Relaxed structures: C2/m HgCdO2(100) on Pmn21 Cu2HgSiSe4(110)

3 cells of HgCdO2(100) on 1 of Cu2HgSiSe4(110), with [001] along [001]; the film is strained by +1.7% and +0.9% in the plane and −1.1% along its normal. The learned potential PET-MAD placed the film on the substrate, for up to three pairs of terminations. DFT then relaxed up to 6 Å on each side of the interface, with the rest of the substrate held and the rest of the film rigid, and the same atoms of each slab alone.

The interface (24 Cd, 20 Cu, 34 Hg, 48 O, 40 Se and 10 Si atoms), relaxed in r2SCAN+rVV10:
176
Lattice="6.5741 0 0 0 10.4835 0 0 0 60.48" pbc="T T F"
Se 3.847 9.753 6.501
Se 0.986 1.954 7.016
Hg 6.305 10.172 7.156
Cu 3.158 1.23 7.588
Se 4.077 6.257 7.604
Si 3.347 8.302 8.205
Se 1.033 8.156 8.288
Cu 6.24 6.205 8.397
Se 4.399 2.766 8.839
Si 0.102 2.546 9.03
Se 1.03 4.6 9.389
Cu 3.456 4.909 9.441
Se 4.19 9.034 10.237
Cu 0.017 9.26 10.171
Hg 3.308 1.071 10.642
Se 0.636 1.053 10.7
Se 3.908 5.485 11.701
Hg 6.564 5.491 11.693
Cu 3.294 7.769 12.086
Se 0.908 8.002 12.112
Cu 0.007 1.874 12.857
Se 4.195 1.938 13.083
Si 3.34 4.045 13.402
Se 1.048 3.906 13.567
Se 4.335 8.804 13.972
Si 0.053 8.665 14.137
Se 0.908 0.288 14.456
Cu 3.294 0.352 14.682
Se 4.195 4.708 15.427
Cu 0.007 4.941 15.453
Se 0.621 7.225 15.838
Hg 3.277 7.219 15.846
Se 3.908 1.11 16.871
Hg 6.564 1.117 16.863
Cu 3.294 3.394 17.256
Se 0.908 3.627 17.282
Cu 0.007 7.983 18.027
Se 4.195 8.047 18.253
Si 3.34 10.154 18.572
Se 1.048 10.015 18.736
Se 4.335 4.43 19.142
Si 0.053 4.29 19.307
Se 0.908 6.397 19.625
Cu 3.294 6.461 19.851
Se 4.195 0.333 20.597
Cu 0.007 0.567 20.622
Hg 3.277 2.844 21.016
Se 0.621 2.851 21.008
Se 3.908 7.219 22.04
Hg 6.564 7.226 22.032
Cu 3.294 9.503 22.426
Se 0.908 9.736 22.451
Cu 0.007 3.609 23.197
Se 4.195 3.672 23.422
Si 3.34 5.779 23.741
Se 1.048 5.64 23.906
Se 4.335 0.055 24.311
Si 0.053 10.399 24.476
Se 0.908 2.022 24.795
Cu 3.294 2.086 25.021
Se 4.195 6.442 25.766
Cu 0.007 6.676 25.792
Se 0.63 8.948 26.177
Hg 3.28 8.939 26.178
Se 3.925 2.936 27.15
Hg 0.033 2.889 27.226
Se 0.942 5.422 27.597
Cu 3.339 5.228 27.744
Cu 0.038 9.496 28.469
Se 4.203 9.745 28.583
Si 3.379 1.385 28.754
Se 1.086 1.111 28.95
Se 4.407 6.526 29.493
Si 0.122 6.131 29.63
Cu 6.345 2.526 30.234
Se 0.915 8.142 30.291
Cu 3.311 8.575 30.565
Hg 3.3 4.49 30.65
Se 4.127 2.009 30.798
Se 0.632 4.49 31.142
O 3.554 9.217 32.457
O 3.485 5.761 32.825
Hg 5.486 9.286 33.064
Cd 2.137 7.545 33.342
Hg 5.391 5.844 33.436
Cd 2.382 0.51 33.467
O 3.664 2.34 33.677
Hg 5.617 2.3 33.706
Cd 2.24 4.108 33.688
O 0.784 9.348 33.785
O 1.002 2.262 33.902
O 0.713 5.898 34.057
O 2.558 7.589 35.575
O 2.569 0.433 35.73
O 2.544 4.139 35.895
Cd 1.245 2.279 36.247
Hg 4.416 7.604 36.24
Cd 1.112 9.283 36.203
Hg 4.455 0.517 36.309
Cd 1.121 5.873 36.284
Hg 4.457 4.074 36.374
O 6.353 0.583 36.859
O 6.367 4.032 36.865
O 6.287 7.608 36.892
O 1.687 2.222 38.435
O 1.687 5.716 38.435
O 1.687 9.211 38.435
Cd 0.253 0.631 39.135
Hg 3.538 2.38 39.137
Cd 0.253 4.126 39.135
Hg 3.538 5.875 39.137
Cd 0.253 7.62 39.135
Hg 3.538 9.369 39.137
O 5.39 2.539 39.836
O 5.39 6.034 39.836
O 5.39 9.528 39.836
O 0.923 0.475 41.317
O 0.923 3.969 41.317
O 0.923 7.464 41.317
Hg 2.774 0.633 42.018
Cd 6.063 2.378 42.017
Hg 2.774 4.128 42.018
Cd 6.063 5.873 42.017
Hg 2.774 7.622 42.018
Cd 6.063 9.367 42.017
O 4.625 0.792 42.718
O 4.625 4.287 42.718
O 4.625 7.781 42.718
O 0.159 2.222 44.198
O 0.159 5.716 44.198
O 0.159 9.211 44.198
Cd 5.298 0.631 44.899
Hg 2.01 2.38 44.9
Cd 5.298 4.126 44.899
Hg 2.01 5.875 44.9
Cd 5.298 7.62 44.899
Hg 2.01 9.369 44.9
O 3.861 2.539 45.6
O 3.861 6.034 45.6
O 3.861 9.528 45.6
O 5.968 0.475 47.08
O 5.968 3.969 47.08
O 5.968 7.464 47.08
Hg 1.246 0.633 47.782
Cd 4.534 2.378 47.78
Hg 1.246 4.128 47.782
Cd 4.534 5.873 47.78
Hg 1.246 7.622 47.782
Cd 4.534 9.367 47.78
O 3.097 0.792 48.481
O 3.097 4.287 48.481
O 3.097 7.781 48.481
O 4.985 2.433 50.053
O 4.985 5.928 50.053
O 4.985 9.422 50.053
Hg 0.301 2.44 50.592
Hg 0.301 5.934 50.592
Hg 0.301 9.429 50.592
Cd 3.596 0.694 50.691
Cd 3.596 4.189 50.691
Cd 3.596 7.683 50.691
O 2.185 2.452 51.145
O 2.185 5.947 51.145
O 2.185 9.441 51.145
O 3.903 0.698 53.032
O 3.903 4.193 53.032
O 3.903 7.687 53.032
Cd 2.434 2.447 53.393
Cd 2.434 5.941 53.393
Cd 2.434 9.436 53.393
Hg 5.828 0.695 53.509
Hg 5.828 4.189 53.509
Hg 5.828 7.684 53.509
O 1.169 0.702 53.941
O 1.169 4.196 53.941
O 1.169 7.691 53.941

The strained slab of C2/m HgCdO2(100) alone (24 Cd, 24 Hg and 48 O atoms), relaxed in r2SCAN+rVV10:
96
Lattice="6.5741 0 0 0 10.4835 0 0 0 34.56" pbc="T T F"
O 3.551 2.326 6.788
O 3.552 5.821 6.788
O 3.551 9.315 6.788
Hg 5.464 2.327 7.243
Hg 5.464 5.822 7.243
Hg 5.463 9.316 7.243
Cd 2.288 0.58 7.34
Cd 2.288 4.074 7.34
Cd 2.288 7.569 7.34
O 0.821 2.328 7.71
O 0.821 5.822 7.71
O 0.821 9.316 7.71
O 2.539 0.576 9.588
O 2.538 4.071 9.588
O 2.538 7.565 9.588
Hg 4.425 0.583 10.15
Cd 1.134 2.331 10.053
Hg 4.425 4.077 10.15
Cd 1.133 5.825 10.053
Hg 4.425 7.572 10.15
Cd 1.133 9.32 10.053
O 6.322 0.589 10.688
O 6.322 4.083 10.688
O 6.322 7.578 10.688
O 1.641 2.235 12.257
O 1.641 5.73 12.257
O 1.641 9.224 12.257
Cd 0.207 0.644 12.957
Hg 3.492 2.394 12.959
Cd 0.207 4.139 12.957
Hg 3.492 5.888 12.959
Cd 0.207 7.633 12.957
Hg 3.492 9.383 12.959
O 5.344 2.553 13.658
O 5.344 6.047 13.658
O 5.344 9.542 13.658
O 0.877 0.488 15.139
O 0.877 3.982 15.139
O 0.877 7.477 15.139
Hg 2.728 0.646 15.84
Cd 6.016 2.392 15.839
Hg 2.728 4.141 15.84
Cd 6.016 5.886 15.839
Hg 2.728 7.636 15.84
Cd 6.016 9.381 15.839
O 4.579 0.806 16.54
O 4.579 4.3 16.54
O 4.579 7.795 16.54
O 0.112 2.235 18.02
O 0.112 5.73 18.02
O 0.112 9.224 18.02
Cd 5.252 0.644 18.721
Hg 1.964 2.394 18.722
Cd 5.252 4.139 18.721
Hg 1.964 5.888 18.722
Cd 5.252 7.633 18.721
Hg 1.964 9.383 18.722
O 3.815 2.553 19.422
O 3.815 6.047 19.422
O 3.815 9.542 19.422
O 5.922 0.488 20.902
O 5.922 3.982 20.902
O 5.922 7.477 20.902
Hg 1.199 0.646 21.604
Cd 4.488 2.392 21.602
Hg 1.199 4.141 21.604
Cd 4.488 5.886 21.602
Hg 1.199 7.636 21.604
Cd 4.488 9.381 21.602
O 3.051 0.806 22.303
O 3.051 4.3 22.303
O 3.051 7.795 22.303
O 4.939 2.446 23.875
O 4.939 5.941 23.875
O 4.939 9.435 23.875
Hg 0.255 2.453 24.414
Hg 0.255 5.948 24.414
Hg 0.255 9.442 24.414
Cd 3.55 0.708 24.513
Cd 3.55 4.202 24.513
Cd 3.55 7.697 24.513
O 2.139 2.465 24.966
O 2.139 5.96 24.966
O 2.139 9.454 24.966
O 3.857 0.712 26.854
O 3.857 4.206 26.854
O 3.857 7.701 26.854
Cd 2.388 2.46 27.215
Cd 2.388 5.955 27.215
Cd 2.388 9.449 27.215
Hg 5.782 0.708 27.331
Hg 5.782 4.202 27.331
Hg 5.782 7.697 27.331
O 1.123 0.715 27.763
O 1.123 4.209 27.763
O 1.123 7.704 27.763
